Relaxed point defects in RhSBi (P213)

Each is one defect in a periodic cell, named by the atoms that it adds and removes. Nearby atoms may have rearranged, and its site needn't be the most stable one. Unless it was free, the lattice is the bulk crystal's, which may come from another functional.

Rh in place of one S atom (Bi16Rh17S15, charge +3), loosely relaxed in r2SCAN:
48
Lattice="6.1833 -6.1833 -6.1833 6.1833 6.1833 -6.1833 6.1833 -6.1833 6.1833" pbc="T T T"
Bi 13.144 -0.793 -10.06
Bi 10.065 -2.272 -8.525
Bi 8.467 0.805 -7.022
Bi 8.498 -5.379 -6.931
S 13.11 -2.362 -6.931
S 6.925 -2.328 -6.923
Rh 12.251 -0.156 -6.351
Rh 15.308 -2.953 -6.03
Rh 9.189 -2.795 -5.984
Rh 9.107 3.212 -6.015
S 10.069 -0.675 -5.52
Bi 5.406 -3.871 -5.379
Bi 11.6 -3.896 -5.398
Rh 8.187 -4.224 -4.198
Bi 13.171 -7.008 -3.912
Bi 6.945 -0.817 -3.899
Bi 13.146 -0.818 -3.887
S 14.707 -3.821 -3.825
S 8.508 2.317 -3.841
Rh 15.603 -6.041 -3.278
Rh 9.399 0.107 -3.296
Rh 9.511 -6.075 -3.245
Rh 12.454 -3.283 -2.962
Rh 6.325 2.927 -2.935
Rh 6.238 -3.215 -2.84
Bi 9.853 -2.536 -2.548
S 11.598 0.69 -2.363
S 5.445 0.76 -2.363
Bi 10.084 -8.539 -2.286
S 11.661 -5.517 -2.337
S 5.435 -5.428 -2.338
Bi 3.8 -2.277 -2.265
Bi 8.488 -5.375 -0.803
Bi 8.489 0.771 -0.836
S 6.851 -2.327 -0.706
S 13.064 -2.343 -0.735
Rh 12.227 -6.331 -0.151
Rh 6.045 -0.146 -0.157
Rh 12.244 -0.126 -0.146
Rh 9.107 -2.951 0.124
S 9.993 -6.932 0.74
S 3.843 -0.786 0.721
S 10.002 -0.758 0.686
Bi 5.376 -3.904 0.82
Bi 11.553 -3.875 0.783
S 8.546 -3.822 2.333
Rh 9.414 -6.009 2.942
Rh 6.334 -3.265 3.245

Rh in place of one S atom (Bi16Rh17S15, charge +5), loosely relaxed in r2SCAN:
48
Lattice="6.1833 -6.1833 -6.1833 6.1833 6.1833 -6.1833 6.1833 -6.1833 6.1833" pbc="T T T"
Bi 13.129 -0.802 -10.046
Bi 10.062 -2.267 -8.516
Bi 8.53 -5.392 -6.961
Bi 8.458 0.799 -7.021
S 13.122 -2.353 -6.921
S 6.939 -2.319 -6.935
Rh 12.241 -0.159 -6.338
Rh 9.175 -2.781 -5.973
Rh 9.086 3.223 -6.011
S 10.073 -0.674 -5.508
Bi 11.611 -3.875 -5.396
Rh 8.046 -4.379 -4.357
Bi 13.178 -7.007 -3.915
Bi 6.96 -0.802 -3.901
S 14.686 -3.801 -3.823
S 8.482 2.337 -3.848
Rh 15.608 -6.034 -3.275
Rh 9.419 0.133 -3.321
Rh 9.529 -6.051 -3.226
Rh 3.267 0.176 -3.237
Rh 12.489 -3.273 -2.945
Rh 6.326 2.925 -2.932
Rh 6.328 -3.239 -2.806
Bi 9.742 -2.618 -2.614
S 5.448 0.77 -2.352
Bi 10.083 -8.542 -2.281
S 11.65 -5.518 -2.317
S 5.444 -5.438 -2.312
Bi 3.831 -2.287 -2.272
S 11.617 0.686 -2.349
Bi 8.492 -5.402 -0.808
Bi 8.5 0.779 -0.837
S 6.842 -2.314 -0.682
S 13.069 -2.35 -0.746
Rh 12.213 -6.34 -0.154
Rh 6.043 -0.139 -0.162
Rh 12.27 -0.105 -0.121
Rh 9.073 -2.952 0.128
Rh 9.112 -9.111 0.165
S 10.004 -6.922 0.747
S 3.866 -0.777 0.732
S 10.033 -0.735 0.696
Bi 11.571 -10.018 0.79
Bi 5.359 -3.906 0.832
Bi 11.539 -3.873 0.784
Bi 6.984 -6.985 2.302
S 8.55 -3.818 2.334
Rh 6.334 -3.28 3.25

Rh in place of one S atom (Bi16Rh17S15, charge -1), loosely relaxed in r2SCAN:
48
Lattice="6.1833 -6.1833 -6.1833 6.1833 6.1833 -6.1833 6.1833 -6.1833 6.1833" pbc="T T T"
Bi 10.101 -2.268 -8.535
S 11.617 0.746 -8.54
Bi 8.493 -5.348 -6.967
Bi 8.495 0.804 -6.987
S 13.104 -2.354 -6.918
S 6.913 3.842 -6.913
Rh 12.251 -0.132 -6.331
Rh 9.175 -2.884 -6.124
S 10.026 -0.723 -5.473
Bi 5.417 -3.883 -5.358
Bi 11.544 -3.893 -5.374
Bi 13.174 -6.99 -3.897
Bi 7.023 -6.947 -3.885
Rh 8.459 -3.918 -3.898
Bi 7.001 -0.833 -3.899
Bi 13.144 -0.803 -3.891
S 14.715 -3.813 -3.826
S 8.538 2.343 -3.819
Rh 9.494 -6.124 -3.203
Rh 15.593 -6.036 -3.248
Rh 9.403 0.136 -3.227
Rh 12.471 -3.241 -2.961
Rh 6.322 2.961 -2.979
Rh 6.231 -3.203 -2.884
S 11.655 -5.473 -2.353
Bi 9.961 -2.392 -2.408
S 11.626 0.73 -2.357
S 5.454 0.752 -2.377
Bi 10.092 -8.535 -2.275
Bi 3.829 -2.259 -2.279
Bi 8.493 -5.371 -0.837
Bi 8.488 0.789 -0.8
S 13.106 -8.524 -0.747
S 6.892 -2.339 -0.724
Rh 12.259 -6.326 -0.149
Rh 6.061 -0.134 -0.136
Rh 12.267 -0.117 -0.127
Rh 9.161 -9.156 0.14
Rh 2.963 -2.958 0.147
Rh 9.154 -2.961 0.129
S 10.014 -6.926 0.728
S 3.835 -0.742 0.728
S 10.023 -0.744 0.715
Bi 5.397 -3.892 0.804
Bi 11.58 -3.89 0.777
S 8.555 -3.822 2.347
Rh 9.378 -6.031 2.956
Rh 6.324 -3.239 3.232

Rh in place of one S atom (Bi16Rh17S15, charge +4, atomic moments summing to 0.9 μB), loosely relaxed in r2SCAN:
48
Lattice="6.1833 -6.1833 -6.1833 6.1833 6.1833 -6.1833 6.1833 -6.1833 6.1833" pbc="T T T"
Bi 13.142 -0.792 -10.061
Bi 10.067 -2.271 -8.523
Bi 8.467 0.812 -7.023
Bi 8.503 -5.382 -6.944
S 13.111 -2.359 -6.93
S 6.928 -2.324 -6.929
Rh 12.247 -0.161 -6.353
Rh 15.299 -2.943 -6.025
Rh 9.172 -2.79 -5.983
Rh 9.106 3.221 -6.009
S 10.065 -0.676 -5.521
Bi 5.404 -3.857 -5.379
Bi 11.598 -3.883 -5.394
Rh 8.148 -4.271 -4.241
Bi 13.167 -7.011 -3.914
Bi 6.955 -0.818 -3.9
Bi 13.155 -0.811 -3.892
S 14.697 -3.81 -3.826
S 8.494 2.323 -3.844
Rh 15.603 -6.039 -3.281
Rh 9.414 0.126 -3.305
Rh 9.526 -6.071 -3.236
Rh 3.245 0.171 -3.24
Rh 12.469 -3.282 -2.952
Rh 6.33 2.923 -2.935
Rh 6.268 -3.226 -2.819
Bi 9.808 -2.555 -2.562
S 11.604 0.686 -2.362
S 5.447 0.766 -2.358
Bi 10.087 -8.547 -2.289
S 11.653 -5.51 -2.324
S 5.441 -5.432 -2.332
Bi 3.811 -2.279 -2.266
Bi 8.488 -5.391 -0.803
Bi 8.49 0.77 -0.838
S 6.846 -2.324 -0.69
S 13.071 -2.343 -0.734
Rh 12.225 -6.333 -0.155
Rh 6.041 -0.136 -0.164
Rh 12.241 -0.123 -0.151
Rh 9.095 -2.949 0.126
S 10.001 -6.931 0.74
S 3.845 -0.778 0.727
S 10.014 -0.749 0.692
Bi 5.368 -3.909 0.826
Bi 11.552 -3.875 0.783
S 8.552 -3.828 2.338
Rh 6.341 -3.282 3.247

S in place of one Bi atom (Bi15Rh16S17, charge -1), loosely relaxed in r2SCAN:
48
Lattice="6.1833 -6.1833 -6.1833 6.1833 6.1833 -6.1833 6.1833 -6.1833 6.1833" pbc="T T T"
Bi 13.153 -0.81 -10.087
S 11.627 0.736 -8.565
Bi 10.063 -2.296 -8.494
Bi 8.497 0.784 -6.96
S 13.087 -2.364 -6.907
S 6.94 3.851 -6.902
Rh 12.263 -0.137 -6.339
Rh 9.133 -2.997 -6.047
Rh 15.328 -2.964 -6.048
S 16.216 -6.914 -5.435
Bi 11.538 -3.898 -5.363
S 10.02 -0.79 -5.438
Bi 5.421 2.307 -5.413
Bi 13.139 -6.955 -3.891
Bi 7.006 -0.832 -3.9
Bi 13.118 -0.789 -3.879
S 8.524 -3.839 -3.841
S 14.643 -3.799 -3.803
S 8.566 2.247 -3.8
Rh 9.378 -6.048 -3.241
Rh 15.55 -6.038 -3.221
Rh 9.43 0.019 -3.177
Rh 6.313 -3.246 -2.994
Rh 6.306 2.936 -2.956
Rh 12.318 -3.176 -2.911
S 11.583 -5.425 -2.363
S 5.457 0.72 -2.381
Bi 10.058 -8.496 -2.301
Bi 3.88 -2.293 -2.305
S 10.257 -2.12 -2.113
Bi 8.49 -5.351 -0.837
S 6.938 -2.342 -0.778
Bi 2.304 0.785 -0.816
Bi 8.507 0.768 -0.78
S 13.085 -8.536 -0.745
Rh 6.065 -0.133 -0.151
Rh 12.246 -6.318 -0.141
Rh 12.273 -0.126 -0.142
Rh 9.23 -2.918 -0.008
Rh 2.998 -2.972 0.138
S 9.993 -6.915 0.71
S 3.827 -0.753 0.717
Bi 11.576 -10.088 0.78
Bi 5.419 -3.897 0.775
S 8.581 -3.801 2.256
Rh 9.382 -6.053 2.924
Rh 6.303 -3.205 3.203
S 5.468 -5.409 3.833

S in place of one Rh atom (Bi16Rh15S17, charge +1), relaxed in r2SCAN:
48
Lattice="6.1833 -6.1833 -6.1833 6.1833 6.1833 -6.1833 6.1833 -6.1833 6.1833" pbc="T T T"
Bi 13.187 -0.831 -9.922
S 11.615 0.732 -8.563
Bi 10.024 -2.282 -8.495
Bi 8.64 -5.343 -7.016
Bi 8.446 0.767 -6.961
S 7.033 3.621 -6.976
S 13.095 -2.37 -6.933
Rh 12.255 -0.169 -6.349
S 6.267 -6.074 -6.098
Rh 15.299 -2.982 -6.092
Rh 9.159 -2.955 -6.045
Rh 9.175 3.158 -6.04
S 10.013 -0.767 -5.473
Bi 11.578 -3.893 -5.39
S 15.972 -6.966 -5.347
Bi 5.342 -3.731 -5.342
Bi 13.115 -6.956 -3.922
Bi 6.961 -0.8 -3.89
Bi 13.106 -0.809 -3.882
S 8.558 -3.81 -3.806
S 14.699 -3.844 -3.842
S 8.515 2.327 -3.848
Rh 9.373 0.138 -3.267
Rh 9.39 -6.044 -3.222
Rh 15.497 -6.032 -3.209
Rh 12.482 -3.265 -2.966
Rh 6.26 2.932 -2.985
Rh 6.298 -3.219 -2.948
S 11.591 -5.451 -2.358
S 5.419 0.738 -2.391
Bi 10.059 -8.493 -2.338
Bi 3.857 -2.321 -2.292
Bi 10.082 -2.272 -2.276
S 13.101 -8.56 -0.757
Bi 8.478 -5.388 -0.796
S 6.899 -2.345 -0.768
Bi 8.479 0.76 -0.811
Rh 6.026 -0.125 -0.172
Rh 12.2 -6.345 -0.123
Rh 9.115 -2.97 0.135
S 9.968 -6.943 0.723
S 3.804 -0.767 0.717
Bi 5.413 -3.922 0.765
Bi 11.554 -3.877 0.756
S 8.518 -3.847 2.337
Rh 9.352 -6.077 2.923
Rh 6.316 -3.199 3.16
S 5.393 -5.339 3.605

S in place of one Rh atom (Bi16Rh15S17, charge +3), loosely relaxed in r2SCAN:
48
Lattice="6.1833 -6.1833 -6.1833 6.1833 6.1833 -6.1833 6.1833 -6.1833 6.1833" pbc="T T T"
Rh 9.442 0.14 -9.426
Bi 10.054 -2.309 -8.483
Bi 8.651 -5.343 -7.006
Bi 8.468 0.761 -6.962
S 7.072 3.606 -6.986
S 6.943 -2.369 -6.931
S 13.11 -2.365 -6.935
Rh 12.272 -0.168 -6.351
Rh 15.306 -2.963 -6.081
S 6.247 -6.063 -6.049
Rh 9.164 -2.946 -6.027
S 10.04 -0.768 -5.482
Bi 11.585 -3.892 -5.395
S 15.829 -6.975 -5.328
Bi 5.353 -3.707 -5.336
Bi 13.096 -6.961 -3.941
Bi 6.978 -0.802 -3.888
Bi 13.131 -0.809 -3.895
S 8.566 -3.802 -3.802
S 14.728 -3.848 -3.848
S 8.535 2.348 -3.849
Bi 7.018 -7.004 -3.7
Rh 9.397 0.149 -3.303
Rh 9.427 -6.029 -3.233
Rh 12.514 -3.276 -2.964
Rh 6.282 2.935 -2.977
Rh 6.324 -3.223 -2.94
S 11.614 -5.448 -2.36
S 5.429 0.734 -2.392
Bi 10.082 -8.48 -2.324
S 5.44 -5.429 -2.321
Bi 3.878 -2.317 -2.294
Bi 10.11 -2.258 -2.282
Bi 8.469 0.808 -0.857
Bi 8.51 -5.374 -0.787
S 6.927 -2.35 -0.773
Rh 6.026 -0.118 -0.193
Rh 12.212 -6.353 -0.133
Rh 3.018 -3.008 0.137
Rh 9.133 -2.926 0.147
S 9.999 -6.933 0.731
S 3.819 -0.769 0.735
Bi 5.443 -3.919 0.773
Bi 11.593 -3.87 0.755
S 8.541 -3.86 2.35
Rh 9.367 -6.08 2.926
Rh 6.353 -3.209 3.201
S 5.39 -5.328 3.586

S in place of one Rh atom (Bi16Rh15S17, charge +2, atomic moments summing to 0.9 μB), relaxed in r2SCAN:
48
Lattice="6.1833 -6.1833 -6.1833 6.1833 6.1833 -6.1833 6.1833 -6.1833 6.1833" pbc="T T T"
Bi 10.045 -2.291 -8.485
Bi 8.66 -5.34 -7.008
Bi 8.459 0.759 -6.966
S 7.06 3.618 -6.979
S 6.936 -2.373 -6.936
S 13.108 -2.366 -6.932
Rh 12.276 -0.166 -6.345
S 6.265 -6.063 -6.064
Rh 15.309 -2.969 -6.084
Rh 9.166 -2.947 -6.031
Rh 9.198 3.162 -6.048
S 10.035 -0.764 -5.48
Bi 11.586 -3.889 -5.389
S 15.902 -6.974 -5.342
Bi 5.355 -3.713 -5.333
Bi 13.122 -6.953 -3.925
Bi 6.978 -0.798 -3.888
Bi 13.126 -0.807 -3.883
S 8.533 2.341 -3.852
S 8.568 -3.805 -3.801
S 14.719 -3.842 -3.845
Bi 7.021 -7.009 -3.714
Rh 9.394 0.148 -3.287
Rh 9.417 -6.036 -3.228
Rh 15.576 -6.031 -3.23
Rh 12.504 -3.267 -2.963
Rh 6.279 2.934 -2.978
Rh 6.32 -3.217 -2.939
S 11.611 -5.448 -2.359
S 5.431 0.738 -2.39
Bi 10.081 -8.486 -2.33
S 5.453 -5.437 -2.344
Bi 3.877 -2.316 -2.296
Bi 10.104 -2.261 -2.282
Bi 8.503 -5.378 -0.792
S 6.923 -2.343 -0.768
Bi 8.479 0.79 -0.841
Rh 6.033 -0.117 -0.179
Rh 12.211 -6.349 -0.127
Rh 9.139 -2.947 0.138
S 9.99 -6.936 0.729
S 3.821 -0.773 0.727
Bi 5.439 -3.918 0.772
Bi 11.586 -3.874 0.756
S 8.54 -3.847 2.343
Rh 9.366 -6.074 2.926
Rh 6.344 -3.2 3.178
S 5.403 -5.333 3.601

S in place of one Rh atom (Bi16Rh15S17, charge +4, atomic moments summing to 0.9 μB), loosely relaxed in r2SCAN:
48
Lattice="6.1833 -6.1833 -6.1833 6.1833 6.1833 -6.1833 6.1833 -6.1833 6.1833" pbc="T T T"
Rh 9.446 0.146 -9.426
Bi 10.056 -2.312 -8.482
Bi 8.641 -5.347 -7.013
Bi 8.47 0.751 -6.955
S 7.079 3.563 -6.998
S 13.106 -2.361 -6.937
S 6.949 -2.347 -6.925
Rh 12.271 -0.167 -6.363
S 6.231 -6.072 -6.062
Rh 15.302 -2.965 -6.078
Rh 9.149 -2.945 -6.033
S 10.043 -0.773 -5.476
Bi 11.578 -3.885 -5.393
S 15.804 -6.969 -5.323
Bi 5.36 -3.703 -5.338
Bi 13.091 -6.96 -3.931
S 14.736 -3.854 -3.854
Bi 6.984 -0.793 -3.883
Bi 13.157 -0.828 -3.914
S 8.571 -3.802 -3.808
S 8.535 2.352 -3.85
Bi 7.013 -7.008 -3.706
Rh 9.41 0.157 -3.299
Rh 9.428 -6.031 -3.239
Rh 12.53 -9.399 -2.952
Rh 12.53 -3.29 -2.958
Rh 6.288 2.927 -2.966
Rh 6.337 -3.228 -2.929
S 5.426 0.735 -2.387
Bi 10.079 -8.481 -2.315
S 11.601 -5.453 -2.349
S 5.438 -5.421 -2.325
Bi 3.886 -2.313 -2.29
Bi 10.112 -2.259 -2.284
Bi 8.461 0.811 -0.862
Bi 8.513 -5.371 -0.789
S 6.922 -2.334 -0.775
Rh 6.016 -0.119 -0.189
Rh 12.21 -6.358 -0.125
Rh 3.01 -2.99 0.149
Rh 9.126 -2.914 0.154
S 10.001 -6.932 0.729
S 3.824 -0.756 0.746
Bi 5.444 -3.917 0.759
Bi 11.579 -3.876 0.768
S 8.54 -3.86 2.353
Rh 9.377 -6.077 2.922
S 5.406 -5.326 3.523

S in place of one Bi atom (Bi35Rh36S37, charge +1), relaxed in r2SCAN:
108
Lattice="0 -6.1833 -12.3666 -12.3666 0 6.1833 -6.1833 12.3666 0" pbc="T T T"
Bi -5.389 -0.782 -10.069
Bi -5.389 5.408 -10.078
S -3.818 -3.82 -9.997
S -3.818 2.361 -10.017
Rh -2.955 0.13 -9.4
Rh -9.142 6.315 -9.389
Rh -6.05 -3.208 -9.127
Rh -6.046 2.973 -9.147
S -6.913 -5.447 -8.523
Bi -8.483 -2.302 -8.455
Bi -2.278 -2.302 -8.481
S -6.911 0.736 -8.527
Bi -8.474 3.889 -8.47
S -6.907 6.915 -8.531
Bi -10.066 -5.385 -6.97
Bi -10.056 0.783 -6.962
Bi -3.878 0.801 -6.974
Bi -10.064 6.977 -6.964
S -11.63 -2.35 -6.916
S -5.451 -2.349 -6.907
S -11.624 3.828 -6.917
S -5.444 3.835 -6.921
Rh -12.493 -0.12 -6.309
Rh -6.309 -0.129 -6.303
Rh -12.494 6.058 -6.304
Rh -6.314 6.062 -6.311
Rh -15.587 3.215 -6.075
Rh -3.214 3.231 -6.06
Rh -9.399 -2.967 -5.985
Rh -3.238 -2.957 -6.047
Rh -9.385 3.195 -6.043
S -14.726 -0.724 -5.453
S -14.726 5.449 -5.458
Bi -13.143 -3.878 -5.388
Bi -6.985 -3.889 -5.374
S -8.526 -0.768 -5.441
S -2.364 -0.733 -5.446
Bi -13.158 2.304 -5.392
Bi -6.961 2.3 -5.385
S -8.545 5.44 -5.437
Bi -6.988 8.49 -5.405
Bi -11.563 -0.796 -3.893
Bi -5.412 -0.77 -3.863
Bi -11.587 5.379 -3.882
Bi -5.395 5.403 -3.888
S -9.971 2.229 -3.767
S -3.819 2.365 -3.822
S -10.132 8.582 -3.784
S -9.939 -3.758 -3.748
Rh -2.964 0.127 -3.212
Rh -9.179 6.303 -3.206
Rh -15.329 6.372 -3.218
Rh -9.097 -0.049 -3.136
Rh -12.17 -3.216 -2.961
Rh -12.232 2.941 -2.956
Rh -6.053 2.969 -2.962
Rh -6.062 9.16 -3.002
Rh -12.42 9.225 -2.909
S -6.93 6.919 -2.357
S -8.521 -2.343 -2.343
S -13.095 0.726 -2.346
S -6.904 0.724 -2.314
Bi -14.662 3.901 -2.313
Bi -8.476 3.875 -2.295
S -13.126 6.908 -2.336
Bi -8.492 10.069 -2.296
S -11.634 -2.338 -0.764
Bi -10.044 0.78 -0.769
Bi -3.867 0.808 -0.78
Bi -16.255 6.989 -0.804
Bi -10.07 6.982 -0.78
Bi -3.888 6.984 -0.817
S -5.452 10.013 -0.76
S -11.627 3.829 -0.734
S -5.441 3.84 -0.734
S -11.642 10.052 -0.724
Rh -12.494 -0.123 -0.135
Rh -6.293 -0.1 -0.104
Rh -12.503 6.061 -0.129
Rh -6.315 6.066 -0.129
Rh -15.507 9.454 -0.058
Rh -6.314 12.241 -0.135
Rh -9.394 3.224 0.134
Rh -3.206 3.234 0.134
Rh -9.402 9.406 0.131
S -8.509 -0.725 0.725
S -8.543 5.446 0.742
S -14.724 5.454 0.724
S -8.539 11.63 0.743
Bi -13.157 2.307 0.791
Bi -6.964 2.321 0.81
Bi -13.138 8.508 0.772
Bi -6.972 8.494 0.792
S -16.15 8.584 2.227
Bi -11.574 -0.776 2.291
Bi -11.574 5.402 2.297
Bi -11.566 11.588 2.311
S -10.005 2.366 2.368
S -10.001 8.541 2.372
Rh -15.327 6.325 2.934
Rh -9.145 0.13 2.964
Rh -9.144 6.303 2.979
Rh -12.236 2.973 3.216
Rh -12.236 9.156 3.218
S -13.105 0.736 3.83
S -13.098 6.922 3.834
Bi -14.66 3.901 3.882
Bi -14.661 10.073 3.861
